Relaxed surfaces of KGe3Pd5 (Cmcm)

Miller indices refer to the conventional cell with roughly a = 4.0 Å, b = 12.9 Å, c = 12.8 Å. A slab's termination, or an adsorbate's site, needn't be the most stable one. Unless it was free, the lattice is the bulk crystal's, which may come from another functional.

A (135) slab (36 Ge, 12 K and 60 Pd atoms), relaxed in r2SCAN with the first 41 atoms held:
108
Lattice="8.8436 0 0 4.2402 19.5338 0 0 0 28.3132" pbc="T T F"
Pd 10.793 12.088 11.982
Pd 6.227 10.633 12.128
Pd 10.505 9.177 12.275
Pd 5.271 1.637 12.585
K 5.228 5.215 12.6
Ge 3.739 10.66 12.78
Pd 8.051 12.605 12.846
Ge 8.821 4.782 12.982
Pd 10.668 16.638 12.989
Ge 8.972 18.658 12.989
Pd 11.46 19.301 13.097
Ge 0.865 0.411 13.206
Pd 8.013 2.431 13.206
Ge 9.859 14.287 13.213
Pd 1.786 6.464 13.348
Ge 6.098 8.409 13.414
K 4.609 13.854 13.595
Pd 4.566 17.432 13.61
Pd 8.176 9.892 13.92
Pd 3.61 8.436 14.066
Pd 7.888 6.981 14.213
K 2.611 3.018 14.538
Pd 6.895 18.975 14.523
Ge 9.965 8.464 14.718
Pd 5.434 10.409 14.785
Ge 6.205 2.586 14.92
Pd 8.051 14.442 14.927
Ge 6.355 16.462 14.927
Pd 8.844 17.105 15.036
Pd 5.396 0.235 15.144
Ge 11.332 17.749 15.144
Ge 7.242 12.09 15.151
Pd 8.013 4.267 15.286
Ge 3.481 6.212 15.353
K 10.836 11.658 15.533
Pd 10.793 15.235 15.548
Pd 5.559 7.695 15.858
Pd 9.837 6.24 16.005
Pd 5.271 4.785 16.151
K 8.838 0.822 16.476
Pd 4.278 16.779 16.461
K 8.219 1.372 7.731
Pd 8.318 4.971 8.23
K 10.666 9.6 8.563
Pd 1.839 6.145 8.95
Pd 2.929 1.549 9.1
Ge 1.299 3.629 9.064
Pd 3.708 4.212 9.201
Ge 6.101 4.785 9.174
Ge 5.363 9.136 9.275
Pd 4.577 6.786 9.411
Pd 5.059 16.767 9.363
Ge 6.199 18.902 9.436
Pd 7.163 10.701 9.486
Ge 11.39 12.845 9.633
K 9.91 18.139 9.69
Pd 5.602 2.44 9.856
Pd 8.901 12.776 10.11
Pd 4.539 14.224 10.233
Pd 4.326 11.335 10.293
Pd 7.894 3.872 10.693
K 7.945 7.353 10.662
Ge 6.435 12.769 10.657
Pd 0.979 1.925 11.049
Pd 10.747 14.75 10.981
Ge 7.365 1.33 11.053
Ge 2.626 6.976 11.091
Pd 4.378 18.817 11.06
Ge 3.486 2.636 11.24
Pd 1.835 4.564 11.348
Ge 3.712 16.403 11.347
Pd 4.387 8.657 11.438
Ge 8.731 10.616 11.426
K 7.325 15.964 11.604
Pd 2.945 0.106 11.674
Ge 7.329 6.268 16.734
Pd 2.819 8.2 16.681
Ge 3.599 0.367 16.784
Pd 5.517 12.176 16.926
Ge 3.772 14.209 16.873
Pd 6.24 14.884 16.93
Ge 4.488 9.933 16.987
Ge 8.726 15.529 17.137
Pd 7.059 17.518 17.077
Pd 5.462 2.024 17.25
Ge 9.674 4.014 17.263
Pd 8.193 13.061 17.637
Pd 2.894 5.516 17.807
K 7.915 9.546 17.841
Pd 2.722 2.593 17.98
Pd 7.089 4.087 18.105
Pd 10.579 14.461 18.269
Ge 4.679 4.101 18.549
Pd 9.012 5.977 18.649
Pd 2.62 10.116 18.636
Ge 5.205 17.78 18.717
Ge 1.863 7.691 18.826
Ge 10.12 12.139 18.834
Pd 3.712 12.681 18.926
K 10.301 18.065 18.869
Ge 6.099 13.474 19.02
Pd 4.418 15.423 18.95
Pd 7.05 19.455 19.023
Ge 7.129 1.873 19.325
Pd 9.216 3.169 19.529
Pd 0.168 0.37 19.737
Pd 4.681 2 19.861
Ge 2.173 1.803 20.364

A (001) slab (6 Ge, 2 K and 10 Pd atoms), relaxed in r2SCAN with the first 7 atoms held:
18
Lattice="3.9278 0 0 1.9639 6.5952 0 0 0 27.0977" pbc="T T F"
Pd 3.928 5.904 11.467
K 3.928 2.169 12.855
Ge 1.964 5.233 12.855
Pd 3.928 5.904 14.243
Pd 1.964 3.982 15.233
Ge 1.964 1.582 15.579
Pd 0 0 16.086
Pd 1.964 0.678 7.895
Pd 3.928 2.577 8.932
Ge 3.928 4.999 9.077
Pd 1.964 6.52 9.57
Ge 1.964 1.556 10.157
Pd 1.964 3.978 10.531
Ge 3.928 5.028 16.602
Pd 3.928 2.618 16.898
Pd 1.964 0.661 17.965
Ge 3.928 1.399 19.123
K 1.964 4.387 19.31

A (110) slab (18 Ge, 6 K and 30 Pd atoms), relaxed in r2SCAN:
54
Lattice="6.8814 0 0 0 12.9253 0 0 0 26.8534" pbc="T T F"
Pd 6.852 6.525 7.897
K 2.328 3.262 8.147
Ge 1.459 9.698 8.487
Pd 2.472 7.491 8.805
Pd 2.502 11.882 8.833
Ge 4.809 6.89 9.172
Ge 4.808 12.434 9.265
Pd 5.781 4.55 9.539
Pd 5.803 1.77 9.559
Pd 6.872 11.174 9.824
Pd 6.874 8.344 9.935
Ge 0.985 0.522 10.017
Ge 0.944 5.909 10.064
Pd 3.286 0.935 10.721
Pd 3.274 5.537 10.693
K 3.824 9.674 10.979
Ge 4.413 3.221 11.099
Pd 5.726 6.448 11.585
Pd 5.728 12.911 11.631
Ge 0.263 9.741 11.941
K 0.965 3.217 12.16
Pd 1.395 7.296 12.205
Pd 1.409 12.121 12.206
Ge 3.656 6.95 12.936
Ge 3.66 12.444 12.974
Pd 4.492 1.861 13.219
Pd 4.462 4.601 13.19
Pd 5.908 8.324 13.634
Pd 5.938 11.063 13.663
Ge 6.744 0.487 13.918
Ge 6.74 5.982 13.88
Pd 2.123 0.833 14.649
Pd 2.11 5.659 14.648
K 2.553 9.68 14.694
Ge 3.256 3.278 14.913
Pd 4.672 6.448 15.223
Pd 4.674 12.91 15.268
Ge 5.987 9.684 15.755
K 6.576 3.211 15.874
Pd 0.232 7.397 16.132
Pd 0.244 11.999 16.16
Ge 2.534 6.985 16.836
Ge 2.574 12.371 16.789
Pd 3.526 1.881 16.918
Pd 3.528 4.712 17.03
Pd 4.597 8.233 17.294
Pd 4.619 11.012 17.315
Ge 5.592 5.971 17.588
Ge 5.591 0.428 17.681
Pd 1.046 1.029 18.048
Pd 1.017 5.419 18.021
Ge 2.06 3.236 18.366
K 1.19 9.725 18.707
Pd 3.548 0.063 18.957

A (135) slab (36 Ge, 12 K and 60 Pd atoms), relaxed in r2SCAN with the first 42 atoms held:
108
Lattice="8.8436 0 0 4.2402 19.5338 0 0 0 27.0542" pbc="T T F"
Ge 11.589 17.249 11.455
Pd 7.058 19.194 11.521
Pd 5.434 3.693 11.664
Ge 3.739 5.713 11.664
Ge 7.828 11.371 11.656
Pd 6.227 6.356 11.772
Ge 4.626 1.342 11.888
Ge 8.715 7 11.881
Pd 7.019 9.02 11.881
Pd 9.636 13.052 12.023
Ge 5.105 14.997 12.089
K 8.219 0.909 12.27
Pd 8.176 4.486 12.285
Pd 7.182 16.48 12.595
Pd 11.46 15.025 12.741
Pd 6.895 13.57 12.888
Pd 1.661 6.03 13.198
K 10.461 9.607 13.213
Ge 8.972 15.053 13.393
Pd 4.441 16.998 13.459
Pd 2.817 1.497 13.602
Ge 1.122 3.516 13.602
Ge 5.211 9.175 13.595
Pd 3.61 4.16 13.71
Ge 6.098 4.804 13.819
Pd 4.403 6.824 13.819
Ge 6.249 18.679 13.826
Pd 7.019 10.856 13.961
Ge 11.332 12.801 14.027
Pd 5.559 2.29 14.223
K 9.843 18.247 14.208
Pd 4.566 14.284 14.533
Pd 8.844 12.829 14.68
Pd 4.278 11.374 14.826
Pd 7.888 3.834 15.136
K 7.845 7.411 15.151
Ge 6.355 12.857 15.332
Pd 10.668 14.802 15.398
Ge 7.349 1.32 15.54
Ge 2.594 6.978 15.533
Pd 4.441 18.834 15.54
Pd 0.993 1.964 15.649
Pd 1.975 8.254 7.801
Ge 9.049 10.045 7.783
Pd 2.586 10.94 7.973
Ge 5.039 11.37 7.986
Ge 4.294 15.812 7.956
K 4.79 5.364 8.15
Ge 9.767 6.155 8.18
Pd 3.713 13.408 8.153
Pd 6.114 17.36 8.181
Ge 10.351 19.408 8.347
Pd 4.545 9.074 8.585
Pd 7.87 19.394 8.836
Pd 8.072 1.263 9.017
K 7.204 13.933 8.977
Pd 12.153 17.94 9.005
Pd 6.942 10.412 9.174
Ge 5.401 19.397 9.413
Pd 5.443 1.824 9.64
Pd 8.007 5.774 9.739
Ge 6.372 7.926 9.68
Pd 8.814 8.468 9.775
Ge 10.693 13.412 9.841
Pd 9.57 11.228 9.941
Ge 7.296 3.44 9.992
Ge 2.47 9.299 9.977
Pd 3.39 15.254 10.13
Ge 7.742 17.192 10.092
K 2.036 3.095 10.172
Pd 1.971 6.75 10.39
Pd 9.783 18.67 10.7
Pd 5.248 17.193 10.794
Pd 9.508 15.771 10.958
Pd 4.28 8.246 11.291
K 4.381 11.763 11.338
Ge 3.608 16.458 15.732
Ge 3.482 2.585 15.756
Pd 1.818 4.59 15.757
Pd 4.423 8.646 15.93
Ge 8.71 10.623 15.98
Pd 2.957 0.074 16.131
K 7.125 16.116 16.155
Pd 10.767 12.097 16.508
Pd 6.207 10.646 16.596
Pd 10.533 9.17 16.709
Pd 5.262 1.501 16.948
K 5.185 5.196 17.194
Ge 3.709 10.645 17.327
Pd 7.962 12.588 17.346
Ge 8.775 4.802 17.396
Pd 10.496 16.681 17.407
Ge 9.645 14.296 17.521
Pd 11.407 19.287 17.608
Pd 8.012 2.445 17.653
Ge 9.008 18.7 17.656
Ge 0.73 0.328 17.771
Pd 1.775 6.45 17.764
Pd 4.39 17.306 17.89
Ge 6.056 8.396 18.001
K 4.414 13.897 18.25
Pd 8.151 9.76 18.271
Pd 7.97 6.938 18.423
Pd 3.575 8.476 18.617
Pd 6.779 18.485 18.57
K 2.442 2.88 19.058
Ge 9.948 8.36 19.064
Pd 5.439 10.493 19.119

A (131) slab (24 Ge, 8 K and 40 Pd atoms), relaxed in r2SCAN with the first 28 atoms held:
72
Lattice="8.8436 0 0 2.6168 13.2531 0 0 0 26.8164" pbc="T T F"
K 4.609 9.126 11.37
Pd 8.051 7.675 11.494
Ge 8.715 5.251 11.553
Pd 4.403 0.929 12.023
Pd 4.278 13.175 11.984
Pd 6.227 5.655 12.065
Pd 8.051 10.382 12.107
Pd 10.793 11.389 12.146
Pd 4.403 3.635 12.637
Ge 3.739 6.059 12.578
K 7.845 2.185 12.76
Pd 1.661 4.561 13.035
Ge 8.715 12.544 13.205
Ge 2.594 2.057 13.323
Pd 6.227 11.958 13.494
Ge 7.242 8.606 13.664
Ge 3.739 11.373 13.782
Pd 8.176 6.103 13.952
K 1.992 8.479 14.227
Ge 6.098 4.604 14.409
Pd 5.434 7.028 14.35
Pd 10.505 12.528 14.841
Pd 1.786 0.281 14.88
Pd 3.61 5.008 14.922
Pd 5.434 9.735 14.964
Pd 8.176 10.741 15.003
Ge 1.122 5.412 15.435
Pd 1.786 2.988 15.493
Pd 8.802 0.039 7.857
Ge 3.715 9.884 8.241
Ge 9.036 12.792 8.162
K 7.425 9.686 8.253
Pd 4.512 7.569 8.51
Ge 2.534 6.073 8.752
Pd 1.861 8.378 8.8
Pd 4.329 0.563 9.175
Pd 8.893 6.203 9.212
Pd 10.623 11.079 9.268
Pd 4.519 11.955 9.326
Pd 7.089 1.603 9.362
K 1.637 2.849 9.507
Ge 6.425 6.63 9.663
Pd 7.09 4.236 9.915
Pd 4.305 5.204 10.154
Ge 11.368 13.25 10.335
Ge 5.132 2.721 10.408
Pd 8.816 12.592 10.681
Ge 9.88 9.303 10.882
Ge 6.345 11.994 10.895
Pd 1.946 6.778 11.14
K 5.147 1.576 15.532
Pd 7.89 3.878 15.846
Ge 8.79 1.338 16.102
Ge 6.115 11.929 16.078
Pd 3.642 11.329 16.288
Ge 4.702 7.95 16.583
Ge 9.909 10.689 16.687
Pd 5.534 5.461 16.833
Pd 2.738 6.479 17.066
Ge 3.413 4.072 17.334
K 8.213 7.813 17.513
Pd 2.747 9.151 17.639
Pd 7.963 11.964 17.619
Pd 0.951 4.47 17.768
Pd 5.539 10.117 17.789
Pd 10.687 12.749 17.796
Pd 7.993 2.255 18.174
Ge 7.312 4.573 18.226
Pd 5.338 3.083 18.439
Ge 6.128 0.771 18.703
K 2.417 1.053 18.756
Ge 3.51 11.179 18.773

A (133) slab (30 Ge, 10 K and 50 Pd atoms), relaxed in r2SCAN with the first 32 atoms held:
90
Lattice="8.8436 0 0 -0.9933 15.6297 0 0 0 27.1707" pbc="T T F"
K 5.602 2.242 11.48
Pd 1.786 8.355 11.514
Ge 3.739 14.575 11.483
Ge 3.481 6.399 12.015
Ge 7.349 5.098 12.124
Pd 0.993 5.748 12.069
Pd 0.201 3.141 12.625
K 5.228 9.255 12.659
Ge 6.098 12.551 12.656
Pd -0.668 14.113 12.777
Pd 2.942 4.064 13.029
Ge -0.022 8.931 13.136
Pd 1.786 10.65 13.074
Pd 3.61 12.74 13.28
Ge 8.236 0.919 13.425
Pd 5.271 5.786 13.531
Pd 5.434 14.829 13.487
Pd 7.888 11.366 13.783
K 2.986 0.595 13.902
Pd 8.013 6.708 13.936
Ge 1.122 12.928 13.905
Ge 0.865 4.752 14.437
Ge 4.732 3.451 14.546
Pd 7.22 4.101 14.492
Pd 6.427 1.494 15.047
K 2.611 7.608 15.081
Ge 3.481 10.904 15.078
Pd 5.559 12.466 15.2
Pd 0.325 2.417 15.452
Pd 8.013 9.003 15.496
Ge 6.205 7.284 15.558
Pd 0.993 11.093 15.703
K 1.786 12.501 7.608
Ge 3.523 0.286 7.942
Pd 5.8 6.151 8.031
Pd 5.488 1.8 8.227
Pd 7.076 13.803 8.307
Pd 1.046 0.274 8.372
Pd 8.161 7.714 8.382
Ge 5.289 12.2 8.446
K 8.429 3.89 8.67
Ge 4.64 4.126 8.686
Pd 2.848 2.439 8.792
Ge 7.418 0.511 8.947
Pd 1.703 9.169 8.861
Pd 4.316 14.619 8.916
Pd 4.448 9.966 9.16
Ge 6.026 8.072 9.534
Pd 3.63 7.347 9.558
Ge 1.147 6.804 9.656
Pd 2.798 4.802 10.209
K 7.907 10.821 10.214
Ge -0.135 14.159 10.161
Pd 2.917 0.116 10.41
Pd 5.533 5.696 10.666
Ge 2.546 10.602 10.698
Pd 4.36 12.293 10.677
Pd 6.214 14.364 10.872
Pd 0.177 0.831 11.021
Ge 1.975 2.588 11.043
Pd 7.832 7.442 11.141
Pd 1.646 13.012 11.349
Ge 4.7 14.837 15.831
Pd 2.813 13.167 15.908
Pd 2.636 4.157 15.959
Pd 5.262 9.718 16.171
K -0.752 14.587 16.17
Pd 5.413 5.061 16.334
Ge 7.324 11.29 16.384
Ge 7.088 3.086 16.922
Ge 2.138 1.691 16.986
Pd 4.623 2.531 17.012
Pd 2.995 15.469 17.447
Ge 0.769 9.388 17.652
Pd 2.872 10.869 17.672
Pd 6.573 0.727 17.783
Ge 3.527 5.704 17.845
Pd 5.336 7.39 17.817
K -0.246 6.008 17.94
Pd 7.149 9.573 18.183
Pd 0.099 11.739 18.241
Ge 1.824 13.409 18.153
Pd 0.098 2.217 18.256
Pd 2.687 8.046 18.326
Pd 2.527 3.585 18.64
Ge 4.652 9.551 18.633
Pd 0.738 15.568 18.905
K 5.363 12.939 19.015
Ge 3.81 1.567 19.23
Ge 8.262 0.206 19.356
